Crystal record: MgZn3W4O16 (P2)

The starting structure is a guess, made by putting other elements into another crystal's structure, and relaxing or resizing it with learned potentials.

The geometry is from r2SCAN (our DFT code, 500 eV cutoff) under symmetry constraints. Single-point runs followed with the hybrid HSE06 (VASP). Values from PBEsol (our DFT code) follow a separate relaxation.

Computing times, on virtual CPUs of a shared AMD EPYC server
Method | k-points | One run
r2SCAN (our DFT code) | 3×4×3 | 95 s on 1 CPU
PBEsol (our DFT code) | 3×4×3 | 69 s on 1 CPU
r2SCAN+D3(BJ)-ATM (our DFT code) | 3×4×3 | 48 s on 1 CPU
LMBJ (VASP) | 3×4×3 | not given
CAM-B3LYP (our DFT code) | 2×2×2 | 94 s on 1 CPU
HSE06 (VASP) | 2×2×2 | not given
One run is the wall time to compute the 24-atom cell from scratch, at fixed geometry with those k-points, plus any analysis of its bands, orbitals and charges, which differs between methods.

Spin-orbit coupling is left out of the properties listed below, though the crystal holds W.

Monoclinic, P2 (No. 3), with a = 6.756 Å, b = 5.714 Å, c = 6.816 Å, β = 92.8°
O 2e (0.046, 0.709, 0.197), 2e (0.049, 0.225, 0.235), 2e (0.201, 0.438, 0.516), 2e (0.205, 0.955, 0.552), 2e (0.704, 0.956, 0.052), 2e (0.702, 0.438, 0.015), 2e (0.452, 0.225, 0.265), 2e (0.454, 0.707, 0.302)
Mg 1a (0, 0.001, 0)
Zn 1d (1/2, 0.011, 1/2), 2e (0.749, 0.651, 0.250)
W 1b (0, 0.148, 1/2), 1c (1/2, 0.148, 0), 2e (0.249, 0.514, 0.250)

Property | r2SCAN | HSE06 | PBEsol
Band gap (eV) | 3.41 | 4.48 | 2.98
Formation energy (eV/atom) | −2.269 | n/a | −2.117
Volume per atom (Å³) | 10.95 | n/a | 10.91
Mean static permittivity | 16.7 | n/a | 17.7
Bulk modulus (GPa) | n/a | n/a | 153
Harmonic-mean electron mass (m_e) | 1.505 | n/a | 1.444

In r2SCAN the valence edge is mainly O p; the conduction edge is mainly W d. CAM-B3LYP typically makes a semiconductor's gap 2.5 eV too wide. The hybrid CAM-B3LYP in our DFT code disagrees on the band gap, giving 7.60 eV.

At 0 K, r2SCAN finds no imaginary vibration at the zone centre.